Relaxed structures from a DFT study of the MnP-type NiSi(010) / 3.5 F atoms per nm² / MnP-type NiSi(010) junction

They can include metastable forms and reference structures, such as a clean host or a free molecule. Learned potentials proposed many of the starting structures, and made any amorphous part.

The stack (F2Ni55Si55), relaxed in r2SCAN under constraints:
112
Lattice="7.5598 0 0 0.6485 7.5319 0 0 0 36" pbc="T T F"
Si 1.579 0.156 6.5
Si 6.043 0.783 6.5
Ni 2.607 2.285 6.5
Ni 0.377 3.708 6.5
Si 5.683 3.922 6.5
Si 2.587 4.549 6.5
Ni 6.711 6.051 6.5
Ni 4.481 7.474 6.5
Ni 0 0 8.172
Si 4.123 1.502 8.172
Si 1.027 2.13 8.172
Ni 6.333 2.343 8.172
Ni 4.104 3.766 8.172
Si 0.668 5.268 8.172
Si 5.131 5.896 8.172
Ni 2.878 6.109 8.172
Si 1.579 0.156 9.844
Si 6.043 0.783 9.844
Ni 2.607 2.285 9.844
Ni 0.377 3.708 9.844
Si 5.683 3.922 9.844
Si 2.587 4.549 9.844
Ni 6.711 6.051 9.844
Ni 4.481 7.474 9.844
Si 4.126 1.503 11.506
Si 1.022 2.128 11.51
Ni 6.332 2.344 11.524
Ni 4.097 3.772 11.511
Si 0.675 5.262 11.512
Si 5.129 5.892 11.506
Ni 2.874 6.114 11.514
Ni 8.207 7.53 11.51
Si 1.575 0.141 13.193
Si 6.042 0.754 13.171
Ni 2.61 2.293 13.158
Ni 0.38 3.715 13.193
Si 5.674 3.942 13.177
Si 2.573 4.563 13.192
Ni 6.717 6.039 13.167
Ni 4.475 7.467 13.167
Si 4.14 1.513 14.819
Si 1.033 2.099 14.816
Ni 6.314 2.341 14.765
Ni 4.094 3.78 14.847
Si 5.108 5.902 14.839
Si 0.635 5.26 14.914
Ni 2.868 6.107 14.89
Ni 0.66 7.522 14.882
Ni 0.35 3.558 16.4
Ni 6.588 6.019 16.445
Si 1.625 0.225 16.536
Si 6.057 0.832 16.471
Ni 2.659 2.303 16.511
Si 5.682 3.903 16.536
Si 2.511 4.513 16.498
Ni 4.513 7.499 16.514
F 2.04 5.398 17.807
Ni 0.112 0.285 18.21
Si 4.16 1.464 18.21
Si 1.086 2.259 18.208
Ni 6.337 2.372 18.208
Si 4.798 5.922 18.249
F 7.494 6.025 18.229
Ni 4.168 3.711 18.26
Si 1.643 0.191 19.848
Ni 2.69 2.271 19.921
Si 5.751 3.878 19.924
Si 2.7 4.492 19.918
Ni 4.541 7.506 19.925
Si 6.078 0.839 19.95
Ni 0.453 3.62 19.979
Ni 6.601 6.019 19.99
Ni 0.047 0.005 21.537
Si 0.702 5.279 21.483
Ni 2.908 6.119 21.486
Si 4.197 1.506 21.609
Si 1.088 2.108 21.581
Ni 4.152 3.754 21.634
Si 5.144 5.884 21.6
Ni 6.385 2.345 21.654
Si 1.624 0.142 23.221
Ni 0.447 3.72 23.21
Si 2.621 4.575 23.22
Ni 6.775 6.042 23.24
Ni 4.526 7.463 23.245
Si 6.098 0.759 23.257
Ni 2.66 2.29 23.257
Si 5.753 3.938 23.261
Ni 0.054 0.001 24.906
Si 4.178 1.503 24.906
Si 1.082 2.131 24.906
Ni 6.388 2.344 24.906
Ni 4.159 3.767 24.906
Si 0.722 5.269 24.906
Si 5.186 5.897 24.906
Ni 2.932 6.11 24.906
Si 1.634 0.157 26.578
Si 6.097 0.784 26.578
Ni 2.661 2.286 26.578
Ni 0.432 3.709 26.578
Si 5.738 3.923 26.578
Si 2.642 4.55 26.578
Ni 6.765 6.052 26.578
Ni 4.536 7.475 26.578
Ni 0.054 0.001 28.25
Si 4.178 1.503 28.25
Si 1.082 2.131 28.25
Ni 6.388 2.344 28.25
Ni 4.159 3.767 28.25
Si 0.722 5.269 28.25
Si 5.186 5.897 28.25
Ni 2.932 6.11 28.25

The stack (F2Ni55Si55), relaxed in r2SCAN under constraints:
112
Lattice="7.5598 0 0 0.6485 7.5319 0 0 0 36" pbc="T T F"
Si 1.579 0.156 6.5
Si 6.043 0.783 6.5
Ni 2.607 2.285 6.5
Ni 0.377 3.708 6.5
Si 5.683 3.922 6.5
Si 2.587 4.549 6.5
Ni 6.711 6.051 6.5
Ni 4.481 7.474 6.5
Ni 0 0 8.172
Si 4.123 1.502 8.172
Si 1.027 2.13 8.172
Ni 6.333 2.343 8.172
Ni 4.104 3.766 8.172
Si 0.668 5.268 8.172
Si 5.131 5.896 8.172
Ni 2.878 6.109 8.172
Si 1.579 0.156 9.844
Si 6.043 0.783 9.844
Ni 2.607 2.285 9.844
Ni 0.377 3.708 9.844
Si 5.683 3.922 9.844
Si 2.587 4.549 9.844
Ni 6.711 6.051 9.844
Ni 4.481 7.474 9.844
Si 4.117 1.497 11.521
Si 1.006 2.123 11.495
Ni 6.326 2.354 11.503
Ni 4.1 3.776 11.514
Si 0.688 5.252 11.511
Si 5.121 5.894 11.504
Ni 2.879 6.116 11.513
Ni 0.655 7.528 11.525
Si 6.03 0.78 13.147
Ni 2.588 2.322 13.125
Ni 6.722 6.023 13.119
Si 1.601 0.143 13.211
Ni 0.392 3.692 13.206
Si 5.696 3.94 13.19
Si 2.594 4.578 13.205
Ni 4.491 7.462 13.236
Si 4.125 1.598 14.699
Ni 8.128 7.502 14.699
Si 1.021 2.049 14.851
Ni 6.31 2.327 14.882
Ni 4.156 3.819 14.884
Si 0.672 5.254 14.877
Si 5.214 5.953 14.887
Ni 2.874 6.06 14.857
Ni 2.586 2.331 16.426
F 2.8 7.138 16.549
Si 6.595 0.816 16.564
Ni 0.397 3.663 16.564
Si 5.722 3.969 16.571
Si 2.618 4.502 16.572
Ni 6.792 6.078 16.583
F 4.033 0.794 17.101
Si 1.114 2.073 18.213
Ni 6.421 2.352 18.292
Ni 4.183 3.793 18.264
Si 0.719 5.25 18.255
Si 5.25 5.877 18.319
Ni 2.931 6.047 18.286
Ni 8.203 7.506 18.4
Si 4.298 1.588 18.518
Si 1.678 0.126 19.905
Ni 2.669 2.284 19.921
Ni 0.473 3.679 19.931
Si 2.658 4.556 19.938
Si 6.134 0.759 19.996
Si 5.777 3.932 19.962
Ni 6.803 6.015 20.029
Ni 4.569 7.442 19.989
Si 4.196 1.493 21.635
Si 1.112 2.107 21.614
Ni 6.414 2.335 21.638
Ni 4.174 3.752 21.622
Si 0.77 5.234 21.628
Si 5.199 5.864 21.649
Ni 2.953 6.093 21.64
Ni 0.744 7.513 21.614
Si 1.657 0.146 23.296
Si 6.129 0.762 23.297
Ni 2.69 2.267 23.293
Ni 0.461 3.686 23.3
Si 5.761 3.905 23.3
Si 2.668 4.529 23.306
Ni 6.798 6.029 23.288
Ni 4.562 7.457 23.298
Si 4.205 1.486 24.967
Si 1.109 2.114 24.967
Ni 6.415 2.327 24.967
Ni 4.186 3.75 24.967
Si 0.75 5.252 24.967
Si 5.213 5.88 24.967
Ni 2.959 6.093 24.967
Ni 0.73 7.516 24.967
Si 1.661 0.139 26.639
Si 6.125 0.767 26.639
Ni 2.688 2.269 26.639
Ni 0.459 3.692 26.639
Si 5.765 3.905 26.639
Si 2.669 4.533 26.639
Ni 6.792 6.035 26.639
Ni 4.563 7.458 26.639
Si 4.205 1.486 28.311
Si 1.109 2.114 28.311
Ni 6.415 2.327 28.311
Ni 4.186 3.75 28.311
Si 0.75 5.252 28.311
Si 5.213 5.88 28.311
Ni 2.959 6.093 28.311
Ni 0.73 7.516 28.311

The stack (F2Ni55Si55), relaxed in r2SCAN under constraints:
112
Lattice="7.5598 0 0 0.6485 7.5319 0 0 0 36" pbc="T T F"
Si 1.579 0.156 6.5
Si 6.043 0.783 6.5
Ni 2.607 2.285 6.5
Ni 0.377 3.708 6.5
Si 5.683 3.922 6.5
Si 2.587 4.549 6.5
Ni 6.711 6.051 6.5
Ni 4.481 7.474 6.5
Ni 0 0 8.172
Si 4.123 1.502 8.172
Si 1.027 2.13 8.172
Ni 6.333 2.343 8.172
Ni 4.104 3.766 8.172
Si 0.668 5.268 8.172
Si 5.131 5.896 8.172
Ni 2.878 6.109 8.172
Si 1.579 0.156 9.844
Si 6.043 0.783 9.844
Ni 2.607 2.285 9.844
Ni 0.377 3.708 9.844
Si 5.683 3.922 9.844
Si 2.587 4.549 9.844
Ni 6.711 6.051 9.844
Ni 4.481 7.474 9.844
Ni 7.552 0.003 11.514
Si 4.124 1.499 11.511
Si 1.024 2.13 11.504
Ni 6.33 2.35 11.508
Ni 4.103 3.768 11.519
Si 0.664 5.27 11.513
Si 5.132 5.893 11.515
Ni 2.878 6.112 11.518
Si 1.585 0.181 13.159
Si 6.031 0.792 13.176
Ni 2.611 2.287 13.168
Ni 0.382 3.704 13.183
Si 5.693 3.927 13.187
Si 2.583 4.543 13.172
Ni 6.702 6.049 13.188
Ni 4.489 7.474 13.192
Ni 7.537 0.015 14.787
Si 4.134 1.517 14.84
Ni 4.126 3.751 14.849
Si 0.632 5.283 14.849
Ni 2.866 6.125 14.793
Si 1.02 2.112 14.855
Ni 6.333 2.346 14.878
Si 5.149 5.884 14.922
Si 2.558 4.475 16.315
Ni 4.463 7.523 16.406
Si 1.525 0.165 16.48
Si 6.024 0.723 16.538
Ni 2.593 2.261 16.535
Ni 6.791 5.989 16.517
Ni 0.427 3.72 16.582
Si 5.704 3.893 16.578
F 3.273 5.336 17.543
Si 4.098 1.402 18.216
Si 1.022 2.05 18.231
Ni 6.334 2.313 18.216
Ni 8.193 7.489 18.215
Ni 4.134 3.577 18.325
Si 0.63 5.233 18.334
F 5.147 6.139 18.586
Si 1.549 0.032 19.886
Si 6.056 0.759 19.927
Ni 2.566 2.198 19.917
Si 5.665 3.842 19.94
Si 2.462 4.463 19.921
Ni 0.309 3.592 19.959
Ni 6.735 5.987 19.958
Ni 4.488 7.465 19.967
Ni 2.835 6.031 21.544
Si 4.102 1.436 21.595
Si 0.997 2.039 21.587
Ni 6.293 2.274 21.642
Ni 4.058 3.703 21.572
Si 0.604 5.203 21.591
Si 5.102 5.826 21.587
Ni 8.182 7.471 21.614
Si 2.554 4.48 23.246
Si 1.55 0.074 23.26
Si 5.995 0.696 23.273
Ni 2.571 2.208 23.258
Ni 0.339 3.631 23.261
Si 5.635 3.863 23.259
Ni 6.679 5.97 23.271
Ni 4.442 7.391 23.257
Si 4.084 1.426 24.928
Si 0.988 2.053 24.928
Ni 6.294 2.267 24.928
Ni 4.064 3.69 24.928
Si 0.628 5.192 24.928
Si 5.092 5.819 24.928
Ni 2.838 6.033 24.928
Ni 8.169 7.455 24.928
Si 1.54 0.079 26.6
Si 6.003 0.706 26.6
Ni 2.567 2.209 26.6
Ni 0.338 3.632 26.6
Si 5.644 3.845 26.6
Si 2.548 4.472 26.6
Ni 6.671 5.975 26.6
Ni 4.442 7.398 26.6
Si 4.084 1.426 28.272
Si 0.988 2.053 28.272
Ni 6.294 2.267 28.272
Ni 4.064 3.69 28.272
Si 0.628 5.192 28.272
Si 5.092 5.819 28.272
Ni 2.838 6.033 28.272
Ni 8.169 7.455 28.272

The stack (F2Ni54Si54), relaxed in r2SCAN under constraints:
110
Lattice="7.5598 0 0 0.6485 7.5319 0 0 0 36" pbc="T T F"
Si 1.579 0.156 6.5
Si 6.043 0.783 6.5
Ni 2.607 2.285 6.5
Ni 0.377 3.708 6.5
Si 5.683 3.922 6.5
Si 2.587 4.549 6.5
Ni 6.711 6.051 6.5
Ni 4.481 7.474 6.5
Ni 0 0 8.172
Si 4.123 1.502 8.172
Si 1.027 2.13 8.172
Ni 6.333 2.343 8.172
Ni 4.104 3.766 8.172
Si 0.668 5.268 8.172
Si 5.131 5.896 8.172
Ni 2.878 6.109 8.172
Si 1.579 0.156 9.844
Si 6.043 0.783 9.844
Ni 2.607 2.285 9.844
Ni 0.377 3.708 9.844
Si 5.683 3.922 9.844
Si 2.587 4.549 9.844
Ni 6.711 6.051 9.844
Ni 4.481 7.474 9.844
Ni 0.013 0.006 11.525
Si 4.098 1.5 11.518
Si 1.044 2.128 11.532
Ni 6.332 2.346 11.514
Ni 4.094 3.757 11.509
Si 0.677 5.261 11.499
Si 5.112 5.892 11.492
Ni 2.872 6.114 11.529
Si 6.027 0.773 13.134
Ni 6.716 6.036 13.088
Si 1.574 0.158 13.239
Ni 0.391 3.701 13.166
Si 5.705 3.953 13.164
Si 2.586 4.521 13.165
Ni 4.483 7.484 13.21
Ni 2.583 2.277 13.282
Ni 7.437 0.005 14.723
Si 4.192 1.59 14.718
Ni 2.893 6.067 14.729
Ni 6.365 2.329 14.829
Ni 4.136 3.794 14.823
Si 0.715 5.316 14.801
Si 5.152 5.91 14.809
Si 1.064 2.054 14.959
F 4.165 0.958 16.294
F 1.835 1.214 16.414
Ni 0.395 3.738 16.392
Si 2.592 4.509 16.448
Ni 6.728 6.043 16.445
Si 6.182 0.746 16.51
Si 5.706 3.935 16.477
Si 1.19 2.137 17.908
Ni 6.488 2.349 18.027
Ni 4.119 3.725 18.03
Si 5.071 5.914 18.006
Si 0.684 5.287 18.073
Ni 2.85 6.067 18.14
Ni 8.095 7.525 18.211
Si 1.626 0.207 19.599
Si 5.883 0.829 19.612
Si 5.67 3.857 19.64
Ni 2.618 2.262 19.659
Ni 0.353 3.708 19.729
Si 2.565 4.478 19.666
Ni 6.634 6.025 19.71
Ni 4.475 7.399 19.692
Ni 7.519 0.013 21.231
Si 4.088 1.467 21.288
Si 1.015 2.101 21.293
Ni 6.312 2.321 21.342
Ni 4.08 3.727 21.322
Si 0.646 5.28 21.315
Si 5.068 5.852 21.325
Ni 2.828 6.083 21.315
Si 1.526 0.136 22.945
Si 6.015 0.75 22.963
Ni 2.577 2.257 22.978
Ni 0.352 3.688 22.967
Si 5.654 3.899 22.977
Si 2.554 4.523 22.973
Ni 6.676 6.027 22.963
Ni 4.44 7.45 22.969
Si 4.088 1.479 24.635
Si 0.992 2.107 24.635
Ni 6.298 2.32 24.635
Ni 4.069 3.743 24.635
Si 0.632 5.245 24.635
Si 5.096 5.873 24.635
Ni 2.842 6.086 24.635
Ni 8.173 7.509 24.635
Si 1.544 0.133 26.307
Si 6.007 0.76 26.307
Ni 2.571 2.262 26.307
Ni 0.342 3.685 26.307
Si 5.648 3.899 26.307
Si 2.552 4.526 26.307
Ni 6.675 6.028 26.307
Ni 4.446 7.451 26.307
Si 4.088 1.479 27.979
Si 0.992 2.107 27.979
Ni 6.298 2.32 27.979
Ni 4.069 3.743 27.979
Si 0.632 5.245 27.979
Si 5.096 5.873 27.979
Ni 2.842 6.086 27.979
Ni 8.173 7.509 27.979

The stack (F2Ni55Si55), relaxed in r2SCAN under constraints:
112
Lattice="7.5598 0 0 0.6485 7.5319 0 0 0 36" pbc="T T F"
Si 1.579 0.156 6.5
Si 6.043 0.783 6.5
Ni 2.607 2.285 6.5
Ni 0.377 3.708 6.5
Si 5.683 3.922 6.5
Si 2.587 4.549 6.5
Ni 6.711 6.051 6.5
Ni 4.481 7.474 6.5
Ni 0 0 8.172
Si 4.123 1.502 8.172
Si 1.027 2.13 8.172
Ni 6.333 2.343 8.172
Ni 4.104 3.766 8.172
Si 0.668 5.268 8.172
Si 5.131 5.896 8.172
Ni 2.878 6.109 8.172
Si 1.579 0.156 9.844
Si 6.043 0.783 9.844
Ni 2.607 2.285 9.844
Ni 0.377 3.708 9.844
Si 5.683 3.922 9.844
Si 2.587 4.549 9.844
Ni 6.711 6.051 9.844
Ni 4.481 7.474 9.844
Si 4.128 1.51 11.499
Si 1.025 2.126 11.507
Ni 6.328 2.35 11.515
Ni 4.098 3.773 11.51
Si 0.663 5.27 11.516
Si 5.138 5.886 11.517
Ni 2.877 6.104 11.509
Ni 8.203 7.528 11.51
Si 1.586 0.133 13.164
Si 6.022 0.761 13.154
Ni 2.627 2.295 13.163
Ni 0.374 3.703 13.162
Si 5.646 3.935 13.211
Si 2.601 4.553 13.201
Ni 6.691 6.033 13.217
Ni 4.474 7.471 13.154
Si 4.145 1.519 14.84
Si 1.05 2.038 14.776
Ni 6.33 2.331 14.752
Ni 0.665 7.518 14.813
Si 0.634 5.215 14.867
Si 5.053 5.957 14.887
Ni 2.839 6.116 14.891
Ni 4.112 3.805 14.984
Ni 6.711 6.158 16.311
Ni 0.379 3.436 16.376
Si 2.398 4.469 16.405
Si 6.143 0.896 16.52
Ni 2.634 2.246 16.518
Si 5.763 3.88 16.541
Ni 3.891 0.064 16.56
Si 1.579 0.183 16.57
F 1.963 5.275 17.755
Ni 7.55 0.13 18.292
Si 4.15 1.705 18.285
Si 1.15 2.172 18.297
Ni 6.378 2.389 18.285
Ni 6.913 4.744 18.276
Si 5.862 6.711 18.302
F 3.864 4.861 18.843
Ni 3.981 0.044 20.043
Si 1.647 0.115 19.96
Si 6.209 0.899 20.066
Ni 2.726 2.204 20.055
Ni 0.684 3.637 20.121
Si 6.003 3.874 20.124
Si 2.891 4.451 20.097
Ni 6.92 6.153 20.234
Ni 3.042 6.131 21.644
Si 4.298 1.509 21.724
Si 1.209 2.063 21.746
Ni 4.326 3.755 21.712
Si 0.895 5.273 21.675
Si 5.259 5.927 21.68
Ni 0.157 0.015 21.772
Ni 6.528 2.345 21.81
Ni 6.886 6.037 23.349
Si 1.762 0.151 23.392
Si 6.198 0.765 23.422
Ni 2.799 2.294 23.396
Ni 0.585 3.718 23.369
Si 5.88 3.941 23.401
Si 2.786 4.571 23.361
Ni 4.653 7.465 23.393
Ni 0.182 0 25.052
Si 4.305 1.502 25.052
Si 1.209 2.13 25.052
Ni 6.515 2.343 25.052
Ni 4.286 3.766 25.052
Si 0.85 5.268 25.052
Si 5.313 5.896 25.052
Ni 3.06 6.109 25.052
Si 1.761 0.156 26.724
Si 6.225 0.783 26.724
Ni 2.788 2.285 26.724
Ni 0.559 3.708 26.724
Si 5.865 3.922 26.724
Si 2.769 4.549 26.724
Ni 6.892 6.051 26.724
Ni 4.663 7.474 26.724
Ni 0.182 0 28.396
Si 4.305 1.502 28.396
Si 1.209 2.13 28.396
Ni 6.515 2.343 28.396
Ni 4.286 3.766 28.396
Si 0.85 5.268 28.396
Si 5.313 5.896 28.396
Ni 3.06 6.109 28.396

The stack (F2Ni54Si54), relaxed in r2SCAN under constraints:
110
Lattice="7.5598 0 0 0.6485 7.5319 0 0 0 36" pbc="T T F"
Si 1.579 0.156 6.5
Si 6.043 0.783 6.5
Ni 2.607 2.285 6.5
Ni 0.377 3.708 6.5
Si 5.683 3.922 6.5
Si 2.587 4.549 6.5
Ni 6.711 6.051 6.5
Ni 4.481 7.474 6.5
Ni 0 0 8.172
Si 4.123 1.502 8.172
Si 1.027 2.13 8.172
Ni 6.333 2.343 8.172
Ni 4.104 3.766 8.172
Si 0.668 5.268 8.172
Si 5.131 5.896 8.172
Ni 2.878 6.109 8.172
Si 1.579 0.156 9.844
Si 6.043 0.783 9.844
Ni 2.607 2.285 9.844
Ni 0.377 3.708 9.844
Si 5.683 3.922 9.844
Si 2.587 4.549 9.844
Ni 6.711 6.051 9.844
Ni 4.481 7.474 9.844
Ni 7.557 0.01 11.515
Si 4.137 1.512 11.489
Si 1.029 2.135 11.513
Ni 6.341 2.353 11.503
Ni 4.101 3.772 11.529
Si 0.668 5.267 11.52
Si 5.13 5.887 11.496
Ni 2.866 6.099 11.53
Ni 4.489 7.454 13.106
Si 1.586 0.169 13.171
Si 6.013 0.784 13.175
Ni 2.611 2.265 13.17
Ni 0.374 3.727 13.229
Si 5.718 3.935 13.158
Si 2.561 4.53 13.222
Ni 6.722 6.064 13.165
Ni 4.138 3.75 14.694
Si 4.115 1.461 14.823
Si 0.967 2.173 14.768
Ni 6.288 2.331 14.837
Si 5.107 5.875 14.833
Ni 2.866 6.15 14.755
Ni 0.036 0.063 14.875
Si 0.658 5.309 14.883
F 1.773 2.568 16.108
Si 5.59 3.93 16.448
Si 6.045 0.789 16.529
Ni 6.742 6.028 16.471
Ni 4.49 7.456 16.51
Si 2.24 7.372 16.552
F 0.581 3.624 17.748
Si 4.083 1.548 18.124
Ni 6.289 2.328 18.128
Ni 0.669 7.479 18.147
Si 0.721 5.236 18.174
Si 5.156 5.874 18.164
Ni 4.184 3.8 18.292
Ni 2.897 6.154 18.319
Si 1.611 0.311 19.768
Si 6.136 0.812 19.794
Si 2.619 4.526 19.849
Ni 6.768 6.058 19.824
Ni 2.756 2.29 19.89
Si 5.758 3.94 19.889
Ni 4.572 7.517 19.853
Ni 0.44 3.791 20.116
Ni 0.064 0.064 21.526
Si 4.215 1.545 21.512
Si 1.132 2.137 21.494
Ni 6.409 2.356 21.517
Ni 4.187 3.818 21.544
Si 5.199 5.938 21.509
Ni 2.939 6.18 21.454
Si 0.752 5.379 21.565
Si 1.66 0.198 23.174
Si 6.113 0.83 23.186
Ni 2.691 2.329 23.183
Ni 0.466 3.75 23.166
Si 5.773 3.967 23.181
Si 2.671 4.61 23.161
Ni 6.784 6.102 23.2
Ni 4.557 7.515 23.173
Ni 0.076 0.045 24.847
Si 4.199 1.547 24.847
Si 1.103 2.175 24.847
Ni 6.409 2.388 24.847
Ni 4.18 3.811 24.847
Si 0.743 5.313 24.847
Si 5.207 5.941 24.847
Ni 2.953 6.154 24.847
Si 1.655 0.201 26.519
Si 6.118 0.828 26.519
Ni 2.682 2.33 26.519
Ni 0.453 3.753 26.519
Si 5.759 3.966 26.519
Si 2.663 4.594 26.519
Ni 6.786 6.096 26.519
Ni 4.557 7.519 26.519
Ni 0.076 0.045 28.191
Si 4.199 1.547 28.191
Si 1.103 2.175 28.191
Ni 6.409 2.388 28.191
Ni 4.18 3.811 28.191
Si 0.743 5.313 28.191
Si 5.207 5.941 28.191
Ni 2.953 6.154 28.191

The stack (F2Ni55Si55), relaxed in r2SCAN under constraints:
112
Lattice="7.5598 0 0 0.6485 7.5319 0 0 0 36" pbc="T T F"
Si 1.579 0.156 6.5
Si 6.043 0.783 6.5
Ni 2.607 2.285 6.5
Ni 0.377 3.708 6.5
Si 5.683 3.922 6.5
Si 2.587 4.549 6.5
Ni 6.711 6.051 6.5
Ni 4.481 7.474 6.5
Ni 0 0 8.172
Si 4.123 1.502 8.172
Si 1.027 2.13 8.172
Ni 6.333 2.343 8.172
Ni 4.104 3.766 8.172
Si 0.668 5.268 8.172
Si 5.131 5.896 8.172
Ni 2.878 6.109 8.172
Si 1.579 0.156 9.844
Si 6.043 0.783 9.844
Ni 2.607 2.285 9.844
Ni 0.377 3.708 9.844
Si 5.683 3.922 9.844
Si 2.587 4.549 9.844
Ni 6.711 6.051 9.844
Ni 4.481 7.474 9.844
Ni 7.558 0 11.499
Si 4.121 1.498 11.519
Si 1.025 2.133 11.514
Ni 6.333 2.346 11.512
Ni 4.095 3.767 11.499
Si 0.669 5.26 11.516
Si 5.123 5.898 11.512
Ni 2.87 6.111 11.527
Si 1.561 0.162 13.183
Si 6.053 0.771 13.166
Ni 2.608 2.283 13.179
Ni 0.383 3.714 13.205
Si 5.678 3.933 13.162
Si 2.564 4.541 13.179
Ni 6.714 6.041 13.163
Ni 4.481 7.477 13.199
Si 4.194 1.555 14.821
Ni 6.351 2.366 14.791
Si 5.14 5.867 14.846
Ni 2.852 6.098 14.819
Ni 7.542 0.015 14.864
Si 1.037 2.1 14.87
Ni 4.105 3.789 14.862
Si 0.58 5.287 14.945
Ni 4.539 7.472 16.28
Si 1.685 0.157 16.44
Si 2.486 4.523 16.39
Ni 2.672 2.32 16.491
Ni 0.408 3.591 16.506
Si 5.742 3.879 16.488
Si 6.053 0.84 16.552
Ni 6.619 6.022 16.56
F 1.468 7.209 17.749
F 2.714 5.202 17.845
Ni 3.081 0.886 18.325
Ni 6.618 2.294 18.337
Si 4.372 2.701 18.356
Si 5.369 6.838 18.385
Si 1.314 2.629 18.472
Ni 5.59 4.646 18.598
Ni 5.069 1.01 20.044
Si 7.296 0.85 20.06
Si 7.068 3.883 20.087
Ni 6.937 6.217 20.079
Ni 2.856 2.441 20.188
Si 3.947 4.523 20.153
Ni 1.639 4.656 20.184
Si 2.904 0.147 20.326
Si 0.991 6.325 21.654
Si 5.514 6.958 21.749
Ni 1.34 0.927 21.786
Ni 6.716 2.347 21.82
Si 4.481 2.564 21.789
Si 1.341 3.177 21.802
Ni 5.509 4.673 21.835
Ni 3.252 6.066 21.771
Si 2.898 0.125 23.435
Ni 1.647 4.759 23.433
Ni 6.991 6.182 23.413
Si 7.352 0.747 23.454
Ni 5.101 0.979 23.464
Ni 2.871 2.395 23.454
Si 7.016 3.918 23.467
Si 3.898 4.519 23.456
Ni 1.382 0.921 25.112
Ni 6.712 2.344 25.112
Si 4.458 2.557 25.112
Si 1.362 3.184 25.112
Ni 5.486 4.687 25.112
Ni 3.256 6.11 25.112
Si 1.003 6.323 25.112
Si 5.466 6.95 25.112
Si 2.898 0.138 26.784
Si 7.362 0.765 26.784
Ni 5.108 0.978 26.784
Ni 2.879 2.401 26.784
Si 7.003 3.904 26.784
Si 3.906 4.531 26.784
Ni 1.653 4.744 26.784
Ni 6.983 6.167 26.784
Ni 1.382 0.921 28.456
Ni 6.712 2.344 28.456
Si 4.458 2.557 28.456
Si 1.362 3.184 28.456
Ni 5.486 4.687 28.456
Ni 3.256 6.11 28.456
Si 1.003 6.323 28.456
Si 5.466 6.95 28.456

The stack (F2Ni56Si56), relaxed in r2SCAN under constraints:
114
Lattice="7.5598 0 0 0.6485 7.5319 0 0 0 36" pbc="T T F"
Si 1.579 0.156 6.5
Si 6.043 0.783 6.5
Ni 2.607 2.285 6.5
Ni 0.377 3.708 6.5
Si 5.683 3.922 6.5
Si 2.587 4.549 6.5
Ni 6.711 6.051 6.5
Ni 4.481 7.474 6.5
Ni 0 0 8.172
Si 4.123 1.502 8.172
Si 1.027 2.13 8.172
Ni 6.333 2.343 8.172
Ni 4.104 3.766 8.172
Si 0.668 5.268 8.172
Si 5.131 5.896 8.172
Ni 2.878 6.109 8.172
Si 1.579 0.156 9.844
Si 6.043 0.783 9.844
Ni 2.607 2.285 9.844
Ni 0.377 3.708 9.844
Si 5.683 3.922 9.844
Si 2.587 4.549 9.844
Ni 6.711 6.051 9.844
Ni 4.481 7.474 9.844
Ni 7.557 0.003 11.51
Si 4.122 1.504 11.517
Si 1.028 2.127 11.511
Ni 6.33 2.345 11.512
Ni 4.1 3.772 11.527
Si 0.668 5.272 11.505
Si 5.136 5.9 11.515
Ni 2.878 6.114 11.507
Si 1.586 0.153 13.175
Si 6.033 0.764 13.169
Ni 2.6 2.289 13.185
Ni 0.384 3.706 13.172
Si 5.699 3.94 13.166
Si 2.559 4.578 13.181
Ni 6.718 6.035 13.192
Ni 4.49 7.476 13.188
Ni 6.36 2.3 14.833
Ni 4.086 3.814 14.76
Ni 8.195 7.502 14.825
Si 4.144 1.532 14.867
Si 1.027 2.122 14.858
Si 0.687 5.247 14.9
Si 5.148 5.979 14.923
Ni 2.876 6.151 14.867
Si 5.784 3.931 16.243
Ni 2.605 2.258 16.42
Si 1.504 0.23 16.531
Si 2.557 4.562 16.523
Ni 3.919 0.045 16.587
Si 6.185 0.765 16.584
Ni 0.437 3.629 16.577
Ni 6.735 6.012 16.64
F 4.861 3.378 17.502
Ni 2.927 6.325 18.099
Si 0.931 5.21 18.384
Si 5.215 6.222 18.449
Ni 0.708 7.498 18.426
Si 3.019 1.09 18.465
Si 7.681 2.237 18.498
Ni 6.54 4.253 18.472
Ni 5.375 1.05 18.744
F 3.336 3.759 19.196
Ni 1.559 1.373 20.238
Si 5.771 2.876 20.323
Si 2.119 6.601 20.277
Si 6.792 7.174 20.321
Ni 4.372 7.364 20.312
Ni 0.398 3.759 20.393
Ni 5.677 5.148 20.544
Si 2.552 3.412 20.553
Ni 5.434 1.257 21.968
Si 3.158 1.431 21.962
Si 7.614 2.136 21.977
Ni 1.957 5.066 22.018
Si 7.292 5.299 22.044
Si 4.126 5.859 22.013
Ni 0.756 7.414 22.034
Ni 4.204 3.576 22.081
Ni 1.581 1.35 23.672
Si 5.731 2.813 23.678
Si 2.606 3.446 23.698
Ni 0.361 3.685 23.686
Ni 5.691 5.103 23.678
Si 2.253 6.614 23.695
Si 6.711 7.253 23.684
Ni 4.453 7.445 23.67
Ni 5.419 1.278 25.351
Si 3.166 1.492 25.351
Si 7.629 2.119 25.351
Ni 4.193 3.621 25.351
Ni 1.964 5.044 25.351
Si 7.27 5.258 25.351
Si 4.174 5.885 25.351
Ni 0.737 7.387 25.351
Ni 1.587 1.336 27.023
Si 5.71 2.839 27.023
Si 2.614 3.466 27.023
Ni 0.36 3.679 27.023
Ni 5.691 5.102 27.023
Si 2.254 6.605 27.023
Si 6.718 7.232 27.023
Ni 4.464 7.445 27.023
Ni 5.419 1.278 28.695
Si 3.166 1.492 28.695
Si 7.629 2.119 28.695
Ni 4.193 3.621 28.695
Ni 1.964 5.044 28.695
Si 7.27 5.258 28.695
Si 4.174 5.885 28.695
Ni 0.737 7.387 28.695
